Relaxed structures from a DFT study of these cases:
- dimethylbis(methylcyclopentadienyl)hafnium adsorbed on β-Si3N4(0001) with 6.0 OH and 6.0 NH per nm²
- the reaction O-H* + Hf(MeCp)2Me2 → O-Hf(MeCp)2Me* + CH4 (Hf(MeCp)2Me2 = dimethylbis(methylcyclopentadienyl)hafnium) on β-Si3N4(0001) with 6.0 OH and 6.0 NH per nm²
- the reaction O-H* + Hf(MeCp)2Me2 → O-Hf(MeCp)Me2* + MeCpH (Hf(MeCp)2Me2 = dimethylbis(methylcyclopentadienyl)hafnium) on β-Si3N4(0001) with 6.0 OH and 6.0 NH per nm²

They can include metastable forms and reference structures, such as a clean host or a free molecule. Learned potentials proposed many of the starting structures, and made any amorphous part.

A slab (C14H56HfN60O9Si45), relaxed in r2SCAN+rVV10 with the first 60 atoms held:
185
Lattice="13.1581 0 0 -6.5791 11.3953 0 0 0 30" pbc="T T F"
H 10.907 0.976 6
H 6.859 1.361 6
H 1.971 1.461 6
H 4.328 4.775 6
H 0.28 5.159 6
H 8.55 5.26 6
H -2.251 8.573 6
H 6.859 8.958 6
H 1.971 9.058 6
H 4.546 1.866 6.36
H -0.657 2.727 6.36
H 9.268 3.005 6.359
H -2.033 5.664 6.36
H 5.922 6.525 6.36
H 2.69 6.803 6.359
H 4.546 9.463 6.36
H -0.657 10.323 6.36
H -3.89 10.602 6.359
N 8.772 0 7.197
Si 10.487 0.212 7.197
Si 7.731 1.378 7.197
Si 1.52 2.207 7.197
N -0.203 2.392 7.197
N 4.609 2.426 7.197
N 8.752 2.779 7.197
N 2.193 3.798 7.197
Si 3.908 4.011 7.197
Si 1.152 5.177 7.197
Si 8.099 6.006 7.197
N -1.97 6.225 7.197
N 6.376 6.19 7.197
N 2.173 6.577 7.197
N -4.386 7.597 7.197
Si -2.672 7.809 7.197
Si 7.731 8.975 7.197
Si 1.52 9.804 7.197
N -0.203 9.989 7.197
N 4.609 10.023 7.197
N -4.406 10.375 7.197
N 4.386 0 8.649
N 10.985 1.02 8.649
N 1.97 1.372 8.649
N 6.782 1.406 8.649
Si 5.059 1.591 8.649
Si -1.152 2.42 8.649
Si 9.251 3.586 8.649
N -2.193 3.798 8.649
N 4.406 4.818 8.649
N 0.203 5.205 8.649
N 8.549 5.171 8.649
Si -1.52 5.39 8.649
Si 5.427 6.218 8.649
Si 2.672 7.384 8.649
N 4.386 7.597 8.649
N -2.173 8.617 8.649
N 1.97 8.969 8.649
N 6.782 9.003 8.649
Si 5.059 9.188 8.649
Si -1.152 10.017 8.649
Si -3.908 11.183 8.649
N 8.768 -0.001 10.116
Si 10.488 0.202 10.096
Si 7.738 1.39 10.099
Si 1.504 2.209 10.098
N -0.22 2.398 10.097
N 4.611 2.406 10.101
N 8.76 2.794 10.098
N 2.193 3.798 10.123
Si 3.914 3.996 10.1
Si 1.164 5.192 10.099
Si 8.084 6.007 10.097
N -1.962 6.209 10.099
N 6.36 6.191 10.099
N 2.19 6.591 10.102
N -4.382 7.595 10.119
Si -2.663 7.796 10.097
Si 7.74 8.982 10.1
Si 1.505 9.805 10.102
N -0.221 9.996 10.099
N 4.617 10.01 10.1
N -4.396 10.387 10.103
N 10.964 1.021 11.536
N 8.524 5.176 11.548
N -2.155 8.591 11.548
N 1.936 1.373 11.553
N 6.797 1.433 11.551
Si 5.076 1.586 11.565
Si -1.175 2.409 11.553
Si 9.246 3.606 11.558
N 4.418 4.788 11.554
N 0.226 5.23 11.551
Si -1.494 5.385 11.559
Si 5.415 6.202 11.562
Si 2.672 7.41 11.568
N 1.942 8.974 11.555
N 6.803 8.998 11.554
Si 5.079 9.192 11.566
Si -1.159 10.006 11.564
Si -3.918 11.199 11.569
N -2.194 3.805 11.652
N 4.393 7.597 11.656
N -2.198 11.393 11.664
N 4.583 10.084 12.921
Si 10.469 0.228 13.008
Si 7.734 1.37 13.015
Si 1.52 2.222 13.011
N -0.179 2.433 12.956
N 4.561 2.436 12.97
N 8.76 2.747 12.97
Si 3.89 4.013 13.02
Si 1.157 5.163 13.019
Si 8.12 6.016 13.013
N -2.006 6.233 12.968
N 6.415 6.213 12.969
N 2.186 6.533 12.971
Si -2.675 7.811 13.007
Si 7.727 8.948 13.012
Si 1.553 9.819 13.029
N -0.162 10.027 12.97
N -4.404 10.328 12.986
N 8.771 0.013 13.139
N -4.37 7.595 13.144
N 2.19 3.797 13.155
H 9.538 2.64 13.622
H -0.493 3.137 13.622
H -2.48 5.611 13.621
H 2.948 6.462 13.644
H 6.104 6.927 13.628
H -3.623 10.233 13.636
H -0.463 10.748 13.628
H 4.133 1.809 13.651
H 4.668 9.578 13.794
H 1.855 0.424 14.211
H 11.851 1.376 14.25
H 8.462 4.235 14.232
H 5.275 5.187 14.234
H -0.555 5.764 14.238
H -1.288 9.022 14.174
O 10.927 1.091 14.319
O 6.785 1.331 14.337
O 1.995 1.381 14.326
H 6.029 1.934 14.308
O 4.361 4.87 14.329
O 0.176 5.131 14.325
O 8.638 5.188 14.324
H 1.834 8.045 14.275
O -2.188 8.668 14.31
O 6.678 8.882 14.27
O 2.013 8.994 14.354
H 7.088 9.04 15.139
H -1.835 10.901 15.64
H 3.871 1.052 15.773
H -4.243 9.177 16.003
H -5.295 10.638 16.087
C 4.482 0.328 16.318
H 5.421 0.817 16.592
H -1.901 8.289 16.733
C -4.797 9.853 16.665
H 1.633 1.91 16.837
H 4.096 3.077 16.985
H 7.596 9.281 17.2
H 8.915 7.164 17.548
C -1.947 8.717 17.724
H -0.225 10.124 17.737
C 1.908 1.577 17.828
Hf -3.279 10.857 18.008
C 4.068 2.989 18.071
C -1.072 9.693 18.248
H 0.252 0.194 18.372
H 5.077 2.767 18.423
C 3.087 1.956 18.513
H 3.784 3.967 18.469
C 1.189 0.663 18.631
C -3.982 7.363 18.588
C -2.934 8.421 18.695
H -3.614 6.427 19.018
H 8.267 7.636 19.126
C -1.528 10.035 19.541
C 3.108 1.237 19.734
C 1.932 0.443 19.811
C -2.681 9.25 19.814
H -1.07 10.747 20.21
H 3.872 1.315 20.494
H -4.931 11.199 20.633
H -3.25 9.257 20.732

A slab (C14H56HfN60O9Si45), relaxed in r2SCAN+rVV10 with the first 60 atoms held:
185
Lattice="13.1581 0 0 -6.5791 11.3953 0 0 0 30" pbc="T T F"
H 10.907 0.976 6
H 6.859 1.361 6
H 1.971 1.461 6
H 4.328 4.775 6
H 0.28 5.159 6
H 8.55 5.26 6
H -2.251 8.573 6
H 6.859 8.958 6
H 1.971 9.058 6
H 4.546 1.866 6.36
H -0.657 2.727 6.36
H 9.268 3.005 6.359
H -2.033 5.664 6.36
H 5.922 6.525 6.36
H 2.69 6.803 6.359
H 4.546 9.463 6.36
H -0.657 10.323 6.36
H -3.89 10.602 6.359
N 8.772 0 7.197
Si 10.487 0.212 7.197
Si 7.731 1.378 7.197
Si 1.52 2.207 7.197
N -0.203 2.392 7.197
N 4.609 2.426 7.197
N 8.752 2.779 7.197
N 2.193 3.798 7.197
Si 3.908 4.011 7.197
Si 1.152 5.177 7.197
Si 8.099 6.006 7.197
N -1.97 6.225 7.197
N 6.376 6.19 7.197
N 2.173 6.577 7.197
N -4.386 7.597 7.197
Si -2.672 7.809 7.197
Si 7.731 8.975 7.197
Si 1.52 9.804 7.197
N -0.203 9.989 7.197
N 4.609 10.023 7.197
N -4.406 10.375 7.197
N 4.386 0 8.649
N 10.985 1.02 8.649
N 1.97 1.372 8.649
N 6.782 1.406 8.649
Si 5.059 1.591 8.649
Si -1.152 2.42 8.649
Si 9.251 3.586 8.649
N -2.193 3.798 8.649
N 4.406 4.818 8.649
N 0.203 5.205 8.649
N 8.549 5.171 8.649
Si -1.52 5.39 8.649
Si 5.427 6.218 8.649
Si 2.672 7.384 8.649
N 4.386 7.597 8.649
N -2.173 8.617 8.649
N 1.97 8.969 8.649
N 6.782 9.003 8.649
Si 5.059 9.188 8.649
Si -1.152 10.017 8.649
Si -3.908 11.183 8.649
N 8.772 0 10.121
Si 10.493 0.198 10.097
Si 7.74 1.392 10.1
Si 1.504 2.21 10.098
N -0.221 2.399 10.099
N 4.615 2.407 10.102
N 8.765 2.793 10.102
N 2.193 3.799 10.12
Si 3.914 3.995 10.098
Si 1.159 5.189 10.099
Si 8.085 6.009 10.097
N -1.964 6.208 10.102
N 6.358 6.195 10.099
N 2.184 6.59 10.1
N -4.386 7.599 10.115
Si -2.665 7.796 10.099
Si 7.74 8.988 10.097
Si 1.504 9.807 10.099
N -0.221 9.995 10.1
N 4.611 10.004 10.097
N -4.392 10.389 10.1
N 11 0.992 11.547
N 1.942 1.377 11.549
N 4.416 4.79 11.55
N 8.523 5.179 11.549
N 6.797 9.028 11.546
N 6.803 1.425 11.554
Si 5.083 1.586 11.566
Si -1.168 2.408 11.559
Si 9.242 3.608 11.568
N 0.22 5.227 11.553
Si -1.502 5.388 11.569
Si 5.413 6.202 11.56
Si 2.663 7.404 11.563
N -2.161 8.591 11.55
N 1.941 8.973 11.551
Si 5.077 9.18 11.557
Si -1.164 10.001 11.565
Si -3.913 11.203 11.564
N 4.387 0 11.664
N -2.194 3.801 11.661
N 4.384 7.593 11.656
Si 10.474 0.215 13.011
Si 7.739 1.365 13.021
Si 1.537 2.219 13.015
N -0.169 2.426 12.968
N 4.57 2.443 12.972
N 8.755 2.737 12.964
Si 3.893 4.019 13.018
Si 1.156 5.16 13.018
Si 8.111 6.021 13.012
N -2.01 6.243 12.977
N 6.406 6.219 12.968
N 2.181 6.534 12.971
Si -2.692 7.818 13.017
Si 7.728 8.961 13.013
Si 1.538 9.815 13.02
N -0.166 10.017 12.971
N 4.558 10.029 12.958
N -4.405 10.337 12.971
N 2.195 3.799 13.146
N -4.39 7.605 13.124
N 8.776 0.001 13.156
H 4.112 1.821 13.638
H -0.468 3.163 13.608
H 2.95 6.444 13.634
H 6.106 6.937 13.628
H 4.099 9.409 13.625
H -3.635 10.239 13.633
H -0.474 10.727 13.635
H 9.474 2.733 13.687
H -2.461 5.627 13.657
H 11.888 1.407 14.149
H 1.866 0.436 14.241
H 5.267 5.211 14.23
O 10.993 1.053 14.307
O 6.764 1.324 14.332
O 2.053 1.386 14.32
H 6.044 1.971 14.271
O 4.355 4.888 14.32
O 0.184 5.114 14.329
O 8.644 5.265 14.341
H -0.562 5.732 14.263
H 1.864 8.037 14.259
O -2.243 8.692 14.321
O 6.749 8.919 14.318
H -1.323 8.993 14.26
O 2.06 8.986 14.325
H 6.024 9.561 14.255
H 8.452 4.329 14.47
H -1.422 3.337 15.581
H 9.424 2.028 16.09
C 10.876 3.732 16.1
C 9.662 3.041 16.382
H 11.809 0.946 16.604
H 0.788 2.905 16.594
C -2.372 5.016 16.682
H -1.598 5.769 16.683
H 6.72 4.04 16.797
C 8.824 3.906 17.128
H 1.744 1.628 17.324
C 9.536 5.112 17.328
C 1.035 2.43 17.547
C 7.416 3.624 17.534
H 7.227 2.552 17.596
C 11.92 1.171 17.654
H 9.178 5.963 17.888
C -0.172 1.89 18.244
H 1.548 3.166 18.165
H 10.073 0.278 18.524
Hf 10.908 3.301 18.525
H 7.176 4.073 18.497
C 10.999 0.816 18.668
H -0.001 5.076 18.763
C -0.938 4.938 19.314
H -1.464 5.899 19.296
C -0.437 1.959 19.637
C 11.504 1.293 19.9
H 8.613 2.622 20.108
C 9.366 3.417 20.142
H 8.83 4.371 20.121
H 0.191 2.449 20.364
H -0.666 4.734 20.355
H 11.03 1.187 20.862
H 9.856 3.341 21.119

A slab (C14H56HfN60O9Si45), relaxed in r2SCAN+rVV10 with the first 60 atoms held:
185
Lattice="13.1581 0 0 -6.5791 11.3953 0 0 0 30" pbc="T T F"
H 10.907 0.976 6
H 6.859 1.361 6
H 1.971 1.461 6
H 4.328 4.775 6
H 0.28 5.159 6
H 8.55 5.26 6
H -2.251 8.573 6
H 6.859 8.958 6
H 1.971 9.058 6
H 4.546 1.866 6.36
H -0.657 2.727 6.36
H 9.268 3.005 6.359
H -2.033 5.664 6.36
H 5.922 6.525 6.36
H 2.69 6.803 6.359
H 4.546 9.463 6.36
H -0.657 10.323 6.36
H -3.89 10.602 6.359
N 8.772 0 7.197
Si 10.487 0.212 7.197
Si 7.731 1.378 7.197
Si 1.52 2.207 7.197
N -0.203 2.392 7.197
N 4.609 2.426 7.197
N 8.752 2.779 7.197
N 2.193 3.798 7.197
Si 3.908 4.011 7.197
Si 1.152 5.177 7.197
Si 8.099 6.006 7.197
N -1.97 6.225 7.197
N 6.376 6.19 7.197
N 2.173 6.577 7.197
N -4.386 7.597 7.197
Si -2.672 7.809 7.197
Si 7.731 8.975 7.197
Si 1.52 9.804 7.197
N -0.203 9.989 7.197
N 4.609 10.023 7.197
N -4.406 10.375 7.197
N 4.386 0 8.649
N 10.985 1.02 8.649
N 1.97 1.372 8.649
N 6.782 1.406 8.649
Si 5.059 1.591 8.649
Si -1.152 2.42 8.649
Si 9.251 3.586 8.649
N -2.193 3.798 8.649
N 4.406 4.818 8.649
N 0.203 5.205 8.649
N 8.549 5.171 8.649
Si -1.52 5.39 8.649
Si 5.427 6.218 8.649
Si 2.672 7.384 8.649
N 4.386 7.597 8.649
N -2.173 8.617 8.649
N 1.97 8.969 8.649
N 6.782 9.003 8.649
Si 5.059 9.188 8.649
Si -1.152 10.017 8.649
Si -3.908 11.183 8.649
Si 10.487 0.2 10.098
Si 7.739 1.39 10.096
Si 1.507 2.212 10.094
N -0.22 2.39 10.1
N 4.614 2.411 10.098
N 8.764 2.79 10.099
N 2.193 3.802 10.116
Si 3.913 3.999 10.098
Si 1.16 5.191 10.099
Si 8.085 6.008 10.099
N -1.967 6.203 10.101
N 6.359 6.2 10.099
N 2.189 6.589 10.1
N -4.386 7.597 10.123
Si -2.664 7.793 10.099
Si 7.74 8.989 10.098
Si 1.502 9.806 10.096
N -0.223 9.992 10.102
N 4.614 10.007 10.103
N -4.393 10.389 10.101
N 2.189 11.394 10.112
N 1.97 1.388 11.538
N 6.796 1.429 11.546
N 4.421 4.799 11.547
N 0.22 5.228 11.55
N 8.523 5.172 11.55
N 1.941 8.971 11.547
N 10.978 0.996 11.551
Si 5.077 1.588 11.561
Si -1.16 2.392 11.569
Si 9.247 3.6 11.563
Si -1.5 5.374 11.563
Si 5.416 6.211 11.562
Si 2.665 7.403 11.564
N -2.162 8.586 11.552
N 6.8 9.025 11.552
Si 5.08 9.193 11.57
Si -1.168 9.999 11.566
Si -3.913 11.204 11.566
N 4.387 -0.001 11.664
N 10.967 3.788 11.662
N 4.386 7.605 11.671
N -0.14 2.384 12.939
Si 10.463 0.233 13.022
Si 7.727 1.356 13.01
Si 1.549 2.228 12.998
N 4.579 2.45 12.97
N 8.752 2.733 12.97
Si 3.899 4.026 13.013
Si 1.147 5.154 13.019
Si 8.118 6.013 13.016
N -2.015 6.229 12.965
N 6.414 6.22 12.969
N 2.175 6.535 12.97
Si -2.681 7.809 13.019
Si 7.741 8.956 13.014
Si 1.529 9.813 13.009
N -0.174 10.008 12.974
N 4.58 10.052 12.994
N -4.406 10.334 12.966
N 2.205 3.809 13.134
N 2.183 11.39 13.114
N -4.382 7.594 13.153
H 4.099 1.829 13.622
H 9.516 2.651 13.64
H -2.469 5.607 13.633
H 2.948 6.437 13.629
H 6.114 6.941 13.625
H 4.073 9.429 13.625
H -0.48 10.719 13.639
H -0.558 2.848 13.739
H -3.671 10.301 13.673
H 6.017 1.948 14.234
H 8.438 4.23 14.238
H 5.276 5.205 14.237
H 1.884 8.036 14.231
H 5.992 9.524 14.173
O 10.83 1.14 14.322
O 6.751 1.317 14.32
O 2.122 1.455 14.317
O 4.361 4.889 14.323
O 0.189 5.129 14.339
O 8.627 5.179 14.324
H -0.545 5.759 14.265
O -2.209 8.645 14.333
O 6.74 8.911 14.31
H -1.302 8.981 14.254
O 2.068 8.987 14.314
H 1.854 0.53 14.399
H 11.634 0.97 14.843
H 6.403 11.098 15.674
H 3.429 0.157 15.904
H 0.124 1.461 15.869
H -3.904 9.938 15.928
C -0.149 0.539 16.385
H 4.307 2.213 16.427
H 4.922 9.506 16.575
C -3.532 10.759 16.551
H 1.775 2.985 16.745
H 12.014 0.651 16.825
H 7.469 8.441 16.861
H -2.665 10.344 17.078
C 4.431 2.025 17.495
H 5.024 1.119 17.616
C 1.903 2.511 17.708
C 4.864 9.532 17.664
C 7.383 8.947 17.812
Hf 1.412 0.025 17.932
H 5.005 2.86 17.908
H 4.347 8.622 17.982
H 4.243 10.38 17.952
C 3.106 1.936 18.172
C 6.217 9.59 18.289
H -0.118 2.684 18.631
C 0.908 2.353 18.703
H -3.744 8.715 18.687
C -4.75 9.094 18.776
C 2.835 1.379 19.451
C 6.546 10.183 19.535
C 1.487 1.667 19.789
C -5.264 9.856 19.845
H 3.552 0.869 20.079
H 5.867 10.744 20.16
H 0.988 1.389 20.704
H -4.729 10.146 20.736

A slab (C14H56HfN60O9Si45), relaxed in r2SCAN+rVV10 with the first 60 atoms held:
185
Lattice="13.1581 0 0 -6.5791 11.3953 0 0 0 30" pbc="T T F"
H 10.907 0.976 6
H 6.859 1.361 6
H 1.971 1.461 6
H 4.328 4.775 6
H 0.28 5.159 6
H 8.55 5.26 6
H -2.251 8.573 6
H 6.859 8.958 6
H 1.971 9.058 6
H 4.546 1.866 6.36
H -0.657 2.727 6.36
H 9.268 3.005 6.359
H -2.033 5.664 6.36
H 5.922 6.525 6.36
H 2.69 6.803 6.359
H 4.546 9.463 6.36
H -0.657 10.323 6.36
H -3.89 10.602 6.359
N 8.772 0 7.197
Si 10.487 0.212 7.197
Si 7.731 1.378 7.197
Si 1.52 2.207 7.197
N -0.203 2.392 7.197
N 4.609 2.426 7.197
N 8.752 2.779 7.197
N 2.193 3.798 7.197
Si 3.908 4.011 7.197
Si 1.152 5.177 7.197
Si 8.099 6.006 7.197
N -1.97 6.225 7.197
N 6.376 6.19 7.197
N 2.173 6.577 7.197
N -4.386 7.597 7.197
Si -2.672 7.809 7.197
Si 7.731 8.975 7.197
Si 1.52 9.804 7.197
N -0.203 9.989 7.197
N 4.609 10.023 7.197
N -4.406 10.375 7.197
N 4.386 0 8.649
N 10.985 1.02 8.649
N 1.97 1.372 8.649
N 6.782 1.406 8.649
Si 5.059 1.591 8.649
Si -1.152 2.42 8.649
Si 9.251 3.586 8.649
N -2.193 3.798 8.649
N 4.406 4.818 8.649
N 0.203 5.205 8.649
N 8.549 5.171 8.649
Si -1.52 5.39 8.649
Si 5.427 6.218 8.649
Si 2.672 7.384 8.649
N 4.386 7.597 8.649
N -2.173 8.617 8.649
N 1.97 8.969 8.649
N 6.782 9.003 8.649
Si 5.059 9.188 8.649
Si -1.152 10.017 8.649
Si -3.908 11.183 8.649
N 8.771 0.006 10.118
Si 10.492 0.2 10.097
Si 7.738 1.394 10.097
Si 1.506 2.209 10.099
N -0.221 2.392 10.099
N 4.611 2.408 10.099
N 8.762 2.794 10.1
N 2.195 3.796 10.115
Si 3.914 3.998 10.102
Si 1.16 5.183 10.097
Si 8.079 6.008 10.099
N -1.967 6.207 10.098
N 6.355 6.197 10.102
N 2.18 6.59 10.1
N -4.386 7.597 10.123
Si -2.666 7.794 10.096
Si 7.739 8.989 10.099
Si 1.511 9.81 10.1
N -0.217 9.992 10.101
N 4.615 10.009 10.099
N -4.391 10.387 10.1
N 10.992 0.997 11.548
N 6.795 1.435 11.549
N 0.212 5.187 11.537
N -2.159 8.59 11.546
N 1.942 1.374 11.551
Si 5.071 1.592 11.566
Si -1.165 2.406 11.561
Si 9.242 3.609 11.562
N 4.415 4.793 11.554
N 8.517 5.177 11.552
Si -1.498 5.378 11.556
Si 5.406 6.206 11.567
Si 2.658 7.399 11.567
N 1.968 8.989 11.554
N 6.799 9.026 11.552
Si 5.076 9.185 11.562
Si -1.161 10.001 11.563
Si -3.913 11.201 11.565
N 10.96 3.795 11.659
N 4.382 7.602 11.658
N -2.19 11.393 11.668
N 2.128 6.528 12.924
Si 10.466 0.228 13.012
Si 7.729 1.375 13.01
Si 1.53 2.214 13.018
N -0.175 2.41 12.972
N 4.558 2.447 12.97
N 8.757 2.746 12.973
Si 3.879 4.034 13.029
Si 1.147 5.154 13.008
Si 8.109 6.017 13.019
N -2.013 6.236 12.958
N 6.408 6.223 12.971
Si -2.69 7.809 13.003
Si 7.733 8.959 13.016
Si 1.548 9.815 13.011
N -0.16 10.013 12.977
N 4.57 10.048 12.969
N -4.4 10.33 12.966
N 8.765 0.016 13.136
N 2.184 3.793 13.135
N -4.386 7.597 13.154
H 4.089 1.83 13.636
H 9.532 2.643 13.627
H -0.474 3.131 13.629
H -2.462 5.612 13.628
H 6.089 6.92 13.642
H 4.117 9.424 13.636
H -3.647 10.274 13.65
H -0.443 10.765 13.606
H 2.535 6.845 13.796
H 11.836 1.407 14.241
H 5.993 1.96 14.199
H 8.449 4.238 14.243
H -1.296 8.999 14.179
O 10.921 1.092 14.322
O 6.741 1.344 14.312
O 2.051 1.424 14.343
O 0.176 5.109 14.323
H 5.273 5.17 14.269
O 8.63 5.189 14.327
H -0.523 5.779 14.277
O -2.204 8.666 14.305
O 6.761 8.931 14.33
O 2.113 8.951 14.284
H 6.037 9.574 14.252
H 1.867 0.476 14.362
O 4.362 4.851 14.351
H 1.743 9.219 15.144
H -1.783 11.088 15.1
H -0.095 9.053 15.911
C -2.319 11.309 16.007
H -1.7 6.962 16.133
H -3.851 9.693 16.101
H 0.519 10.715 16.166
C -3.403 10.573 16.537
C 0.211 9.788 16.662
H 5.359 1.683 16.784
H -0.054 6.839 16.776
C 4.555 0.97 16.894
C -1.111 6.733 17.023
H 1.058 9.372 17.22
H -1.28 5.682 17.276
H -3.686 7.878 17.849
C -3.778 11.195 17.756
C 3.642 0.917 17.975
Hf -1.519 10.168 18.077
C -1.505 7.608 18.166
H -4.586 10.884 18.401
C -2.812 8.066 18.455
H 2.87 2.721 18.8
H 6.58 0.969 18.99
C 3.534 1.902 19.089
C -0.663 8.065 19.211
H 4.504 2.332 19.338
H 0.403 7.903 19.269
C 6.225 0.061 19.49
C -2.779 8.781 19.681
H 0.525 10.905 19.841
H 3.122 1.446 19.991
C -1.447 8.768 20.152
H -3.623 9.238 20.176
H 5.678 0.38 20.383
H -1.087 9.239 21.053

A slab (C14H56HfN60O9Si45), relaxed in r2SCAN+rVV10 with the first 60 atoms held:
185
Lattice="13.1581 0 0 -6.5791 11.3953 0 0 0 30" pbc="T T F"
H 10.907 0.976 6
H 6.859 1.361 6
H 1.971 1.461 6
H 4.328 4.775 6
H 0.28 5.159 6
H 8.55 5.26 6
H -2.251 8.573 6
H 6.859 8.958 6
H 1.971 9.058 6
H 4.546 1.866 6.36
H -0.657 2.727 6.36
H 9.268 3.005 6.359
H -2.033 5.664 6.36
H 5.922 6.525 6.36
H 2.69 6.803 6.359
H 4.546 9.463 6.36
H -0.657 10.323 6.36
H -3.89 10.602 6.359
N 8.772 0 7.197
Si 10.487 0.212 7.197
Si 7.731 1.378 7.197
Si 1.52 2.207 7.197
N -0.203 2.392 7.197
N 4.609 2.426 7.197
N 8.752 2.779 7.197
N 2.193 3.798 7.197
Si 3.908 4.011 7.197
Si 1.152 5.177 7.197
Si 8.099 6.006 7.197
N -1.97 6.225 7.197
N 6.376 6.19 7.197
N 2.173 6.577 7.197
N -4.386 7.597 7.197
Si -2.672 7.809 7.197
Si 7.731 8.975 7.197
Si 1.52 9.804 7.197
N -0.203 9.989 7.197
N 4.609 10.023 7.197
N -4.406 10.375 7.197
N 4.386 0 8.649
N 10.985 1.02 8.649
N 1.97 1.372 8.649
N 6.782 1.406 8.649
Si 5.059 1.591 8.649
Si -1.152 2.42 8.649
Si 9.251 3.586 8.649
N -2.193 3.798 8.649
N 4.406 4.818 8.649
N 0.203 5.205 8.649
N 8.549 5.171 8.649
Si -1.52 5.39 8.649
Si 5.427 6.218 8.649
Si 2.672 7.384 8.649
N 4.386 7.597 8.649
N -2.173 8.617 8.649
N 1.97 8.969 8.649
N 6.782 9.003 8.649
Si 5.059 9.188 8.649
Si -1.152 10.017 8.649
Si -3.908 11.183 8.649
N 8.772 0 10.117
Si 10.492 0.199 10.099
Si 7.74 1.391 10.097
Si 1.504 2.21 10.098
N -0.221 2.397 10.1
N 4.613 2.409 10.099
N 8.766 2.792 10.1
N 2.193 3.799 10.121
Si 3.913 3.996 10.098
Si 1.161 5.19 10.098
Si 8.084 6.008 10.098
N -1.966 6.206 10.101
N 6.358 6.197 10.1
N 2.187 6.59 10.102
N -4.386 7.598 10.119
Si -2.665 7.795 10.098
Si 7.739 8.988 10.097
Si 1.506 9.806 10.098
N -0.22 9.994 10.099
N 4.612 10.004 10.102
N -4.394 10.388 10.099
N 1.943 1.377 11.549
N 6.799 1.429 11.547
N 4.418 4.792 11.549
N 0.221 5.225 11.549
N 8.523 5.175 11.549
N -2.162 8.591 11.549
N 6.798 9.025 11.547
N 10.996 0.992 11.551
Si 5.079 1.586 11.561
Si -1.165 2.402 11.566
Si 9.243 3.604 11.566
Si -1.5 5.384 11.564
Si 5.413 6.204 11.563
Si 2.662 7.404 11.569
N 1.943 8.974 11.55
Si 5.075 9.185 11.568
Si -1.165 10.002 11.562
Si -3.913 11.204 11.561
N 4.386 0 11.658
N -2.193 3.797 11.665
N 4.385 7.596 11.668
Si 10.469 0.222 13.021
Si 7.73 1.36 13.014
Si 1.538 2.217 13.018
N -0.165 2.417 12.969
N 4.564 2.44 12.965
N 8.751 2.737 12.97
Si 3.892 4.016 13.014
Si 1.15 5.155 13.018
Si 8.12 6.015 13.016
N -2.011 6.242 12.97
N 6.413 6.217 12.972
N 2.171 6.532 12.972
Si -2.685 7.819 13.016
Si 7.738 8.958 13.006
Si 1.532 9.817 13.016
N -0.171 10.017 12.968
N 4.569 10.04 12.978
N -4.396 10.332 12.967
N 8.771 0.003 13.132
N -4.384 7.598 13.14
N 2.195 3.799 13.152
H 4.106 1.818 13.631
H 9.512 2.656 13.644
H -0.474 3.124 13.637
H -2.477 5.622 13.633
H 6.119 6.949 13.62
H -3.625 10.237 13.628
H -0.475 10.729 13.632
H 2.923 6.473 13.659
H 4.113 9.427 13.657
H 1.872 0.436 14.245
H 5.294 5.206 14.176
H -0.569 5.741 14.241
H 6.008 9.533 14.227
O 10.917 1.094 14.325
O 6.749 1.31 14.318
O 2.062 1.385 14.32
H 11.838 1.391 14.272
H 6.03 1.959 14.263
H 8.431 4.261 14.31
O 4.386 4.877 14.311
O 0.157 5.1 14.312
O 8.654 5.204 14.325
H 1.865 8.074 14.339
O -2.234 8.688 14.321
O 6.758 8.918 14.31
H -1.317 9 14.254
O 2.053 9.022 14.335
H 4.678 7.28 15.458
H 1.319 6.761 16.118
H 2.655 5.61 16.194
H 7.284 7.358 16.243
C 4.274 7.87 16.268
H 5.814 5.099 16.497
H 5.752 9.536 16.489
C 2.165 6.427 16.727
C 4.836 9.06 16.805
C 3.104 7.554 16.997
C 7.133 6.787 17.148
C 6.368 5.598 17.278
H 1.744 6.026 17.65
C 4.002 9.484 17.864
C 2.952 8.553 17.99
H -4.778 9.113 18.069
C 7.667 7.117 18.415
Hf 5.129 7.323 18.539
H 4.165 10.347 18.489
C 6.441 5.183 18.628
H -3.537 7.965 18.561
C -4.579 8.259 18.718
H 2.167 8.58 18.73
H 5.955 4.321 19.053
H 3.455 5.051 19.084
C 7.225 6.125 19.327
C 3.749 5.944 19.644
H -4.681 8.586 19.752
H 2.829 6.446 19.96
H 6.178 9.576 19.985
C 5.598 8.687 20.256
H 7.443 6.109 20.384
H 4.257 5.59 20.549
H 4.658 9.049 20.691
H 6.15 8.173 21.049
